Relaxed structures: Re3Y on amorphous Al2O3

The learned potential PET-MAD made the oxide and the electrode by melting and quenching. DFT then relaxed the atoms toward forces of 0.1 eV/Å.

A periodic stack of oxide and electrode (Al58O87Re47Y16), relaxed in r2SCAN:
208
Lattice="10.5 0 0 0 10.5 0 0 0 26.4922" pbc="T T T"
O 7.447 8.399 0.264
Al 9.794 3.393 0.499
O 1.768 5.991 0.747
O 6.807 5.675 0.838
Al 0.119 6.409 0.824
O 1.088 3.217 1.217
O 4.225 1.693 1.291
O 9.037 1.904 1.282
O 3.973 4.543 1.38
O 6.629 0.19 1.532
O 6.466 3.195 1.451
O 9.742 4.972 1.478
O 2.372 9.523 1.486
Al 4.852 10.383 1.549
Al 9.885 0.337 1.659
Al 7.361 1.743 1.842
Al 7.223 8.992 1.95
Al 4.819 3.141 2.123
Al 2.677 5.509 2.122
O 0.162 7.684 2.114
O 5.435 8.585 2.053
O 0.823 0.975 2.389
Al 6.927 5.856 2.603
Al 1.745 8.303 2.578
O 8.899 9.62 2.555
O 7.75 7.431 2.847
Al 1.259 2.786 2.946
O 3.005 7.124 2.857
Al 2.365 0.315 3.083
O 4.15 0.005 3.207
Al 9.527 4.697 3.227
Al 4.669 7.58 3.299
O 7.808 4.556 3.419
Al 9.378 7.878 3.41
O 1.989 4.61 3.489
O 5.413 5.991 3.485
O 7.427 1.802 3.563
O 10.254 3.208 3.821
O 5.269 3.344 3.808
O 2.407 1.892 3.958
O 1.557 9.428 3.971
O 9.873 6.151 4.062
Al 7.053 3.34 4.522
O 4.731 8.452 4.821
Al 4.927 10.215 4.793
Al 4.833 4.688 4.943
Al 7.933 0.85 4.967
O 9.724 0.525 5.095
O 9.881 8.287 5.146
Al 2.29 5.07 5.246
O 6.589 10.363 5.25
Al 10.012 2.295 5.358
Al 0.418 9.699 5.368
O 3.756 6.093 5.484
O 8.282 2.524 5.679
O 3.389 3.732 5.656
O 3.665 0.466 5.788
Al 2.776 2.08 5.761
O 6.361 4.444 5.783
Al 9.985 6.542 5.788
O 1.017 2.476 6.2
O 1.028 5.753 6.278
Al 4.657 7.425 6.266
O 8.599 6.231 6.728
O 6.183 6.973 6.885
O 1.273 9.877 6.871
Al 7.05 5.377 7.173
O 3.587 8.327 7.346
Al 3.046 10.095 7.272
Y 7.885 8.101 8.025
Y 0.884 3.557 8.175
Y 2.031 6.831 8.303
Re 3.814 1.323 8.988
Re 8.336 3.462 9.127
Y 0.649 10.42 9.164
Re 3.784 3.988 9.261
Re 4.394 8.603 9.478
Re 6.023 2.322 9.591
Re 6.471 5.014 9.893
Re 6.248 10.272 9.958
Re 10.443 7.768 10.19
Re 9.625 5.353 10.281
Re 6.556 7.511 10.366
Re 8.431 1.089 10.456
Re 4.17 6.159 10.492
Re 2.354 2.285 10.697
Re 10.327 2.718 10.812
Re 1.585 4.996 10.755
Re 3.653 10.453 11.03
Re 2.433 8.011 11.078
Re 8.632 9.137 11.138
Re 4.694 3.487 11.647
Re 7.61 3.647 11.681
Re 6.157 1.145 12.064
Re 8.097 6.649 12.456
Y 0.952 10.31 12.505
Re 0.376 7.064 12.577
Re 3.027 5.871 12.75
Y 5.297 8.54 12.691
Re 10.029 4.704 12.759
Re 1.776 3.367 12.887
Re 5.737 5.386 12.875
Re 3.712 1.4 13.162
Y 9.125 1.818 13.384
Re 8.704 9.003 13.76
Re 6.234 2.782 13.941
Re 8.013 4.65 14.322
Re 2.028 7.804 14.294
Re 3.91 3.931 14.389
Re 3.435 9.901 14.648
Re 6.984 0.125 14.683
Re 1.466 5.084 14.748
Re 9.595 6.714 14.77
Re 6.904 6.957 14.956
Re 4.231 6.581 15.12
Re 0.237 9.226 15.379
Y 1.59 1.766 15.554
Re 9.952 3.959 15.846
Re 5.496 9.045 15.764
Re 9.218 0.642 15.938
Re 5.895 4.668 15.888
Re 7.689 2.617 16.112
Y 4.737 1.613 16.246
Re 8.388 8.411 16.501
Re 8.345 5.426 17.058
Y 0.583 6.683 17.249
Y 2.966 8.942 17.208
Y 3.143 4.486 17.298
Y 7.048 0.055 17.953
Y 5.703 6.894 17.967
Y 10.321 10.108 18.597
Y 6.524 3.552 18.822
Al 8.498 7.592 18.887
Al 9.236 4.792 19.489
O 2.602 4.497 19.64
Al 3.275 6.231 19.627
O 5.188 5.295 19.683
O 7.897 1.923 19.88
O 9.916 8.253 19.888
O 6.995 7.352 20.028
O 6.381 10.112 20.03
O 4.416 7.718 20.237
O 10.402 3.435 20.312
O 7.728 4.533 20.519
O 0.083 0.734 20.664
Al 1.693 3.477 20.695
Al 6.529 5.765 20.736
O 2.022 7.122 20.67
Al 5.883 8.668 20.831
Al 6.79 1.04 20.944
O 9.932 5.809 20.93
Al 9.314 1.942 21.054
Al 0.31 7.304 21.078
Al 3.252 8.207 21.542
O 5.435 1.898 21.551
O 2.374 1.98 21.652
Al 1.281 0.555 21.904
O 8.192 0.627 21.993
O 1.968 9.4 22.032
O 4.593 9.392 22.022
Al 10.218 4.536 22.126
O 1.522 4.507 22.224
O 7.057 8.458 22.305
Al 3.999 2.143 22.456
O 6.099 5.827 22.502
O 9.682 2.892 22.583
O 4.162 3.907 22.904
O 3.335 6.958 22.886
O 0.152 7.549 22.941
Al 2.877 5.207 23.083
Al 7.957 9.79 23.078
Al 6.343 7.329 23.423
Al 5.829 4.322 23.471
Al 1.112 8.936 23.539
O 0.548 0.158 23.581
O 7.184 3.216 23.559
O 9.507 5.14 23.686
Al 4.931 9.971 23.653
O 4.103 1.068 23.937
O 6.577 0.019 23.951
Al 8.994 3.373 24.197
Al 9.312 6.849 24.169
O 8.93 8.861 24.221
O 5.099 8.274 24.299
Al 7.065 1.635 24.404
O 8.77 1.459 24.658
O 7.415 6.769 24.684
Al 3.57 7.304 24.73
O 2.85 5.588 24.796
O 2.269 8.66 24.943
Al 10.408 0.926 25.093
O 5.556 4.644 25.212
O 0.177 2.827 25.402
O 6.081 2.147 25.723
O 3.336 3.123 25.714
Al 4.401 1.634 25.836
O 1.662 0.867 25.904
O 8.433 3.852 25.896
O 9.891 7.189 25.893
Al 3.932 4.933 26.048
Al 8.973 8.757 25.969
Al 1.766 2.611 26.213
O 4.564 6.765 26.181
Al 6.381 6.996 26.222
Al 2.541 9.883 26.262
O 4.265 10.307 26.25
Al 6.756 4.006 26.393
O 9.917 10.171 26.457

A periodic stack of oxide and electrode (Al58O87Re47Y16), relaxed in r2SCAN:
208
Lattice="10.5 0 0 0 10.5 0 0 0 27.7924" pbc="T T T"
O 6.184 3.726 0.307
Al 2.839 6.054 0.296
O 8.983 4.816 0.43
Al 0.274 0.726 0.47
Al 5.748 2.003 0.488
O 6.482 6.207 0.468
O 3.982 1.58 0.552
O 2.949 4.355 0.684
O 1.675 10.059 0.781
Al 3.506 10.334 0.78
Al 2.654 2.728 0.898
O 1.042 6.279 1.039
Al 1.081 8.141 0.988
Al 5.709 7.784 1.107
O 9.741 8.46 1.123
Al 7.358 4.844 1.224
O 4.099 6.899 1.493
Al 10.17 5.425 1.635
O 4.893 9.604 1.651
O 10.218 1.437 2.009
O 6.145 1.588 2.195
O 7.954 10.071 2.468
O 9.008 6.44 2.582
O 6.646 7.842 2.59
O 1.953 8.125 2.614
O 2.398 2.478 2.661
Al 6.211 10.279 2.686
O 0.28 4.214 2.782
Al 8.632 8.332 2.78
O 7.362 4.327 2.909
Al 3.303 7.007 3.097
Al 0.664 2.476 3.239
Al 9.231 0.58 3.301
Al 6.601 2.783 3.45
O 2.746 5.38 3.586
O 9.962 9.354 3.614
Al 3.217 3.669 3.78
Al 8.17 5.774 4.042
Al 0.951 8.551 3.976
O 7.935 1.807 4.204
O 4.928 3.157 4.329
Al 0.909 5.209 4.257
Al 6.133 7.76 4.316
O 5.975 9.712 4.371
O 0.039 1.282 4.457
O 4.19 7.79 4.493
O 8.078 7.764 4.559
O 1.027 6.977 4.832
O 1.669 3.56 4.878
O 9.662 5.141 4.872
O 6.483 5.95 4.877
O 1.757 9.583 5.116
Al 3.248 8.812 5.755
Al 0.164 0.099 5.909
Al 8.056 2.016 6.02
Al 5.913 10.28 6.035
Al 5.001 2.849 6.152
O 6.263 1.532 6.285
Al 8.412 8.018 6.314
O 8.014 3.776 6.384
O 10.077 8.77 6.45
Al 1.574 2.75 6.493
Al 6.818 5.194 6.51
O 4.19 10.12 6.526
O 3.379 2.404 6.643
Al 9.524 4.871 6.627
Al 0.87 7.485 6.607
O 9.188 0.89 6.737
O 7.051 9.119 6.775
O 1.357 1 6.922
O 8.177 6.298 6.873
O 5.435 4.273 7.084
O 2.506 7.938 7.111
O 0.195 3.522 7.285
O 0.237 6.049 7.29
Al 3.13 0.818 7.665
Y 10.42 1.358 8.972
Y 7.271 9.512 9.045
Y 0.452 5.034 9.243
Y 3.289 8.196 9.333
Y 4.889 4.216 9.371
Re 2.93 1.266 10.131
Re 8.604 7.188 10.419
Re 5.742 6.89 10.683
Re 7.536 4.997 10.775
Re 5.31 0.788 10.973
Re 1.506 9.99 11.014
Re 9.23 3.1 11.149
Re 8.128 0.877 11.22
Re 2.754 5.582 11.208
Re 1.628 3.232 11.323
Re 0.914 7.438 11.285
Re 9.484 9.243 11.421
Re 6.444 9.114 11.72
Re 6.566 2.992 11.898
Re 4.056 3.058 11.986
Re 9.851 5.522 12.071
Re 0.096 1.116 12.335
Re 5.264 5.287 12.523
Re 7.608 7.186 12.93
Y 3.672 7.943 12.853
Y 3.176 0.646 13.189
Re 6.205 0.772 13.387
Re 1.593 5.718 13.45
Re 0.134 3.522 13.53
Re 7.877 4.708 13.527
Re 0.858 9.293 13.576
Re 8.392 2.098 13.722
Re 8.594 9.912 13.668
Re 9.973 7.322 13.85
Re 2.703 3.494 14.041
Re 6.094 8.899 14.338
Re 5.865 6.305 14.798
Re 0.376 1.216 14.934
Y 5.676 3.195 15.114
Re 3.561 5.505 15.501
Re 1.621 7.243 15.481
Re 8.09 7.967 15.623
Re 4.708 0.205 15.691
Re 9.088 3.537 15.75
Re 2.163 9.791 15.727
Re 0.962 4.416 15.914
Re 2.716 1.815 15.996
Re 4.101 8.069 15.969
Re 10.216 9.236 15.993
Y 7.874 0.613 16.45
Re 7.596 5.454 16.397
Re 9.932 6.313 16.485
Re 6.146 8.669 17.22
Re 3.397 3.737 17.334
Re 5.04 1.68 17.658
Y 0.518 1.982 17.906
Y 5.197 5.847 18.173
Y 3.476 9.719 18.412
Y 7.439 3.265 18.531
Y 1.583 5.688 18.471
Y 8.238 7.627 18.808
Re 6.259 10.487 18.842
Y 3.514 2.624 20.063
O 1.139 2.16 20.316
O 0.796 5.023 20.51
O 3.451 8.817 20.469
O 6.694 7.61 20.65
Al 5.349 8.882 20.695
Al 10.187 1.061 20.813
Al 6.103 4.756 21.009
O 0.515 9.777 21.023
O 4.461 5.518 21.113
O 5.299 3.106 21.395
O 9.416 7.345 21.461
Al 2.06 9.078 21.482
Al 0.702 3.527 21.626
Al 0.338 6.275 21.653
O 8.908 0.249 21.779
Al 7.62 7.173 22.05
Al 9.552 9.169 22.135
O 9.906 2.405 22.197
O 1.66 7.421 22.158
O 2.442 3.396 22.358
Al 3.744 4.69 22.423
O 5.329 9.183 22.469
O 6.698 0.923 22.57
O 7.011 5.631 22.662
O 0.201 5.012 22.905
O 2.508 10.037 22.934
Al 8.362 1.6 22.966
Al 5.695 2.303 22.952
O 7.975 8.585 23.036
Al 6.856 9.895 23.445
O 7.303 3.061 23.558
O 4.28 1.226 23.656
O 4.604 3.699 23.675
O 10.454 9.39 23.66
Al 4.232 9.855 23.666
O 3.258 5.724 23.818
Al 2.337 7.179 23.794
Al 3.084 2.497 23.893
Al 1.253 0.008 24.105
Al 7.252 4.696 24.171
O 8.258 0.577 24.537
O 1.497 1.699 24.542
Al 10.447 5.391 24.566
O 3.371 8.371 24.607
O 0.801 6.953 24.733
O 5.73 9.756 24.847
Al 4.128 4.792 25.106
O 8.739 5.184 25.079
Al 10.442 8.48 25.178
O 5.984 4.906 25.436
O 3.014 3.407 25.489
O 1.289 9.628 25.689
O 0.426 4.291 25.898
Al 1.429 2.836 25.975
Al 8.214 1.109 26.208
O 9.152 8.102 26.172
Al 2.773 8.805 26.207
O 8.764 2.663 26.481
Al 9.237 4.246 26.559
Al 5.797 9.877 26.571
O 4.016 5.766 26.657
O 6.516 0.971 27.017
O 4.049 9.752 26.958
Al 5.61 5.181 27.139
O 9.302 0.142 27.338
O 2.246 7.699 27.414
O 1.302 2.098 27.593
O 6.782 8.805 27.64
Al 8.657 8.933 27.578

A periodic stack of oxide and electrode (Al58O87Re47Y16), relaxed in r2SCAN:
208
Lattice="10.5 0 0 0 10.5 0 0 0 27.2154" pbc="T T T"
O 4.669 2.508 0.007
O 4.046 5.436 0.008
O 10.244 7.338 0.142
O 6.916 4.227 0.21
O 5.938 10.47 0.173
Al 5.881 8.771 0.335
Al 5.227 4.19 0.424
O 0.506 1.636 0.579
Al 0.744 3.393 0.702
O 7.637 8.311 0.712
Al 2.544 5.354 0.963
Al 5.657 1.376 1.056
O 0.397 9.551 1.098
Al 7.96 3.553 1.387
O 4.555 8.48 1.401
O 9.733 3.968 1.494
O 7.326 1.871 1.706
O 2.317 3.685 1.661
Al 0.366 7.877 1.858
Al 0.762 0.52 1.999
O 1.702 6.547 1.985
O 4.977 4.266 2.272
Al 7.851 7.906 2.42
O 4.62 1.567 2.543
O 9.351 6.958 2.57
Al 3.639 3.103 2.725
O 6.383 7.011 2.776
O 2.2 0.526 2.878
Al 8.065 0.758 2.876
O 7.777 4.593 2.887
Al 9.484 5.171 2.86
O 9.838 0.889 2.985
Al 4.864 7.964 2.982
Al 6.16 5.283 3.208
O 7.74 9.508 3.26
Al 3.756 0.336 3.552
O 3.883 6.698 3.674
Al 2.119 6.886 3.7
O 0.931 8.224 3.664
O 0.216 4.831 4.067
O 4.638 9.353 4.1
O 2.974 3.495 4.345
O 8.024 1.535 4.518
Al 9.775 1.077 4.772
Al 1.254 3.612 4.936
O 5.886 5.417 4.912
O 3.668 1.158 5.095
Al 7.87 9.273 5.115
O 0.749 1.902 5.201
O 2.118 6.205 5.292
Al 0.48 8.787 5.348
O 9.528 9.9 5.342
O 7.53 7.638 5.393
Al 4.054 6.065 5.481
Al 3.91 2.865 5.842
Al 0.215 5.761 5.804
Al 7.301 6.001 5.909
Al 5.029 9.244 5.912
O 6.611 10.28 5.882
Al 2.134 0.921 6.006
Al 6.995 1.602 6.005
O 8.938 5.22 6.046
O 1.688 9.805 5.959
O 10.471 7.427 6.321
O 4.62 7.527 6.327
O 5.554 2.532 6.459
O 0.921 4.296 6.517
O 4.024 4.593 6.571
O 2.728 2.214 7.106
O 8.192 2.35 7.071
O 6.88 5.009 7.346
O 4.306 9.896 7.33
Al 8.632 4.134 7.557
Al 5.354 4.163 7.772
Y 4.3 1.187 8.543
Y 1.869 4.008 8.517
Y 3.926 8.082 8.532
Y 9.913 7.49 8.554
Y 8.1 1.512 9.214
Re 7.138 5.758 9.461
Re 9.431 4.444 10.065
Re 7.572 8.28 10.099
Re 1.4 8.832 10.183
Re 5.096 4.035 10.278
Re 1.133 1.248 10.656
Re 1.038 6.264 10.718
Re 3.291 10.45 10.736
Re 9.681 9.971 10.829
Re 5.446 9.124 10.937
Re 5.681 1.762 11.138
Re 1.042 3.622 11.248
Re 3.269 5.275 11.437
Re 5.733 6.435 11.478
Re 8.607 6.524 11.482
Re 9.234 2.094 11.645
Re 7.325 4.062 11.632
Re 3.373 7.8 11.795
Re 3.283 2.279 12.014
Re 7.399 10.283 12.042
Re 10.468 8.019 12.266
Y 1.882 10.094 13.066
Re 4.913 0.501 13.219
Re 7.269 2.019 13.348
Re 5.108 3.957 13.272
Re 0.586 2.151 13.429
Re 5.564 8.46 13.429
Y 9.884 4.854 13.565
Re 1.889 6.805 13.583
Re 9.446 0.029 13.671
Re 2.427 4.261 13.682
Re 6.987 5.978 13.656
Re 8.265 8.202 13.678
Re 4.307 6.264 14.308
Re 3.168 1.919 14.603
Re 0.216 8.255 14.889
Re 6.906 10.315 14.863
Re 7.371 3.848 15.081
Re 9.074 1.911 15.425
Y 3.633 9.238 15.505
Re 5.568 1.916 15.587
Re 0.774 0.325 15.695
Re 0.961 3.075 15.802
Re 8.942 6.618 15.82
Re 6.509 7.771 15.83
Re 1.611 5.806 15.862
Re 3.641 4.206 16.041
Re 5.878 5.32 16.25
Re 8.834 9.478 16.278
Re 9.366 4.337 16.68
Y 3.082 1.467 17.465
Y 4.184 6.85 17.774
Y 0.651 8.245 17.758
Y 6.288 10.213 17.755
Y 9.873 1.401 18.146
Y 6.367 3.332 18.286
Y 1.57 4.48 18.267
Y 7.811 7.148 18.356
Al 9.168 4.467 19.218
O 9.087 2.785 19.905
O 3.915 7.628 19.965
O 1.185 7.955 20.087
O 5.613 10.12 20.052
O 2.118 5.12 20.346
O 5.803 2.543 20.409
Al 2.461 6.815 20.543
O 8.642 8.27 20.799
Al 4.352 9.141 20.801
O 10.386 0.083 20.922
O 1.027 2.387 20.905
O 2.804 10.234 20.896
Al 6.298 0.949 21.023
Al 9.064 6.555 21.041
Al 1.203 9.4 21.034
O 8.032 0.791 21.316
Al 9.74 1.871 21.254
O 3.386 2.77 21.393
O 7.611 5.726 21.387
Al 2.382 1.333 21.548
Al 1.929 3.828 21.465
Al 8.884 9.772 21.606
Al 5.006 3.427 21.796
O 4.963 5.204 21.995
O 2.592 6.776 22.338
O 4.659 8.552 22.469
O 5.503 0.683 22.61
O 10.007 6.584 22.557
Al 6.733 5.212 22.738
O 1.034 8.91 22.739
O 6.716 3.317 22.752
O 9.783 2.55 22.945
Al 4.367 6.685 22.929
O 1.671 0.987 23.132
Al 1.08 7.193 23.134
O 1.717 3.931 23.23
O 9.223 10.007 23.393
Al 8.25 3.049 23.649
O 4.529 3.194 23.69
O 6.088 6.599 23.698
Al 5.718 1.9 23.929
Al 4.96 9.775 23.866
Al 0.49 10.237 23.873
O 8.279 4.794 24.024
Al 0.98 2.405 24.056
Al 9.331 6.17 24.164
Al 3.17 4.087 24.313
O 7.46 1.669 24.54
O 3.683 5.803 24.527
O 6.682 9.389 24.478
O 0.537 6.457 24.7
Al 8.116 10.498 24.73
O 4.65 0.809 24.901
Al 6.738 7.66 24.877
O 3.894 8.66 24.933
O 0.129 1.211 25.065
O 8.45 7.356 25.225
O 2.433 2.808 25.359
O 0.923 9.323 25.368
Al 4.056 6.835 25.951
Al 2.569 9.14 25.977
Al 3.542 1.559 26.064
O 9.03 10.015 26.211
O 5.708 7.472 26.3
Al 0.933 6.55 26.374
Al 0.351 0.216 26.556
O 2.464 7.423 26.611
O 2.539 0.247 26.676
Al 8.937 8.319 26.71
O 1.222 4.93 27.022

A periodic stack of oxide and electrode (Al58O87Re47Y16), relaxed in r2SCAN:
208
Lattice="10.5 0 0 0 10.5 0 0 0 27.739" pbc="T T T"
O 1.744 1.679 0.046
Al 1.487 8.596 0.117
O 4.489 3.128 0.223
O 7.873 10.004 0.199
Al 3.617 1.597 0.327
Al 9.23 5.579 0.49
O 5.559 7.883 0.505
Al 2.005 5.93 0.631
O 4.973 0.329 0.701
O 8.666 3.884 0.731
Al 6.073 3.575 0.831
Al 4.343 9.18 0.836
Al 9.678 10.001 0.857
O 8.053 6.684 0.963
Al 6.677 0.416 1.126
O 7.028 2.117 1.098
O 9.751 1.2 1.23
O 0.327 5.515 1.182
O 2.343 7.519 1.436
O 1.025 9.853 1.384
Al 6.505 6.762 1.627
Al 1.129 1.249 1.706
O 5.658 5.131 1.752
Al 8.766 2.511 1.955
O 2.95 1.733 2.182
O 2.505 4.971 2.241
O 9.361 8.967 2.221
O 0.201 2.991 2.614
O 4.001 9.287 2.599
Al 0.769 4.693 2.738
Al 4.169 5.117 2.834
O 6.74 10.106 2.764
Al 2.931 7.93 3.004
O 6.841 7.491 3.259
Al 7.983 8.89 3.296
Al 0.223 9.426 3.346
O 0.762 0.608 3.494
O 7.929 2.354 3.483
O 4.212 6.776 3.461
Al 3.611 2.379 3.715
Al 5.176 10.058 3.717
O 4.521 3.905 4.04
O 1.526 8.329 3.994
O 5.013 1.273 4.112
Al 0.563 2.188 4.191
O 0.05 5.213 4.202
Al 5.574 7.294 4.541
O 9.256 9.143 4.547
O 2.118 2.979 4.62
Al 6.752 1.848 4.657
O 5.248 8.934 5.056
O 9.947 2.058 5.479
O 5.849 5.968 5.592
O 7.328 0.467 5.662
O 2.445 6.144 5.706
Al 1.533 7.611 5.658
Al 2.273 4.411 5.888
Al 9.985 5.456 5.85
O 6.437 2.93 5.993
Al 5.29 4.292 5.985
O 10.382 7.2 6.146
Al 9.194 8.498 6.191
Al 8.867 0.915 6.288
O 7.59 7.944 6.553
O 3.709 3.798 6.716
O 0.65 4.275 6.679
O 8.492 5.333 6.665
O 1.862 8.921 6.779
O 9.738 10.023 7.02
Al 0.058 2.678 7.086
Al 7.02 6.216 7.087
O 1.356 1.475 7.194
Y 6.125 9.439 7.421
O 6.142 4.667 7.629
O 8.911 2.125 7.671
Al 1.014 10.249 7.714
Al 6.92 2.993 7.91
Y 3.431 1.868 8.084
Y 2.671 7.971 8.675
Y 4.911 4.849 9.442
Y 9.143 0.795 9.593
Re 5.551 7.715 9.884
Re 5.961 1.814 10.044
Y 8.707 7.388 10.067
Re 1.604 10.292 10.247
Re 4.116 10.206 10.333
Re 6.688 9.821 10.425
Re 7.636 3.621 10.879
Y 2.701 2.391 11.334
Y 1.073 5.546 11.466
Re 3.195 8.088 11.498
Re 6.586 6.224 11.672
Re 0.567 8.556 11.696
Re 10.453 0.494 12.243
Re 7.828 1.435 12.229
Re 9.843 3.011 12.233
Re 5.619 3.438 12.208
Re 4.205 5.913 12.234
Re 8.31 9.267 12.268
Re 5.282 0.659 12.509
Re 5.445 8.556 12.639
Re 8.611 5.153 12.882
Re 2.693 10.07 13.018
Re 9.634 7.353 13.413
Re 1.992 7.195 13.742
Re 1.143 2.078 13.91
Re 3.1 4.457 13.965
Re 3.728 1.98 14.069
Re 6.304 4.844 14.177
Re 7.16 7.382 14.154
Re 0.495 4.729 14.336
Re 6.344 2.208 14.445
Re 0.601 9.639 14.419
Re 8.746 2.963 14.559
Re 4.549 6.972 14.631
Re 4.817 9.885 14.908
Y 7.965 10.291 15.019
Re 8.698 5.573 15.678
Re 0.144 7.244 15.732
Re 2.371 0.469 15.866
Re 2.728 8.482 15.866
Re 10.307 1.615 16.107
Re 4.623 4.061 16.094
Re 2.229 5.658 16.142
Re 1.988 3.053 16.221
Re 4.64 1.599 16.445
Re 6.197 6.014 16.5
Re 5.908 8.68 16.753
Re 10.416 9.698 16.837
Re 8.33 7.961 16.871
Re 10.441 4.447 17.085
Y 7.5 3.179 17.173
Re 4.023 6.928 17.386
Y 3.917 9.955 18.479
Y 3.42 4.087 18.642
Y 1.127 7.298 18.556
Y 8.155 10.14 18.726
Y 0.853 1.755 18.83
Y 7.582 6.223 18.985
Al 10.198 4.434 19.7
O 2.591 2.372 20.008
O 0.96 5.618 20.51
O 10.304 2.849 20.562
O 0.359 8.216 20.556
O 8.867 0.4 20.908
O 3.71 4.586 20.931
O 8.939 5.436 20.951
Al 10.048 6.779 21.256
O 6.423 6.097 21.36
Al 9.088 2.078 21.532
Al 3.03 3.004 21.525
O 7.754 3.122 21.758
Al 2.224 5.621 21.774
O 8.534 7.99 21.8
Al 4.905 5.393 21.936
Al 3.944 0.194 21.968
Al 1.16 8.676 22.02
O 2.805 9.108 22.117
Al 7.525 4.749 22.189
Al 8.877 9.697 22.18
O 3.665 6.533 22.487
Al 7.06 7.333 22.516
O 3.982 2.023 22.634
O 0.942 6.878 22.631
O 2.089 4.017 22.697
O 5.754 4.23 22.956
O 10.481 9.539 23.026
Al 3.915 8.189 23.238
O 5.751 8.254 23.198
O 9.49 1.852 23.313
O 7.618 10.177 23.327
O 7.738 6.052 23.584
O 4.233 10.164 23.746
Al 5.21 2.732 23.788
O 10.063 4.841 24.123
Al 5.981 9.988 24.077
Al 0.613 6.226 24.26
Al 8.161 1.163 24.404
O 6.342 1.469 24.389
Al 10.075 3.122 24.433
Al 2.458 3.892 24.435
O 2.134 5.576 24.795
O 10.054 7.54 24.843
Al 0.008 9.397 24.837
O 3.178 8.096 24.863
O 4.117 3.599 25.011
O 1.242 2.716 25.057
Al 8.604 6.439 25.097
O 1.457 10.234 25.378
O 9.019 10.297 25.354
O 8.719 2.635 25.539
Al 3.568 9.798 25.588
O 5.483 9.33 25.747
Al 3.024 6.631 25.949
O 4.883 6.311 25.962
O 7.587 7.7 25.95
Al 1.812 1.326 26.066
O 3.55 1.038 26.199
Al 5.844 7.713 26.404
O 8.95 5.345 26.451
Al 4.623 4.457 26.564
Al 8.47 9.114 26.562
Al 8.136 3.773 26.726
O 6.434 4.163 26.889
O 1.552 7.069 26.922
O 3.138 5.218 27.221
O 10.153 8.952 27.205
O 3.13 9.186 27.318
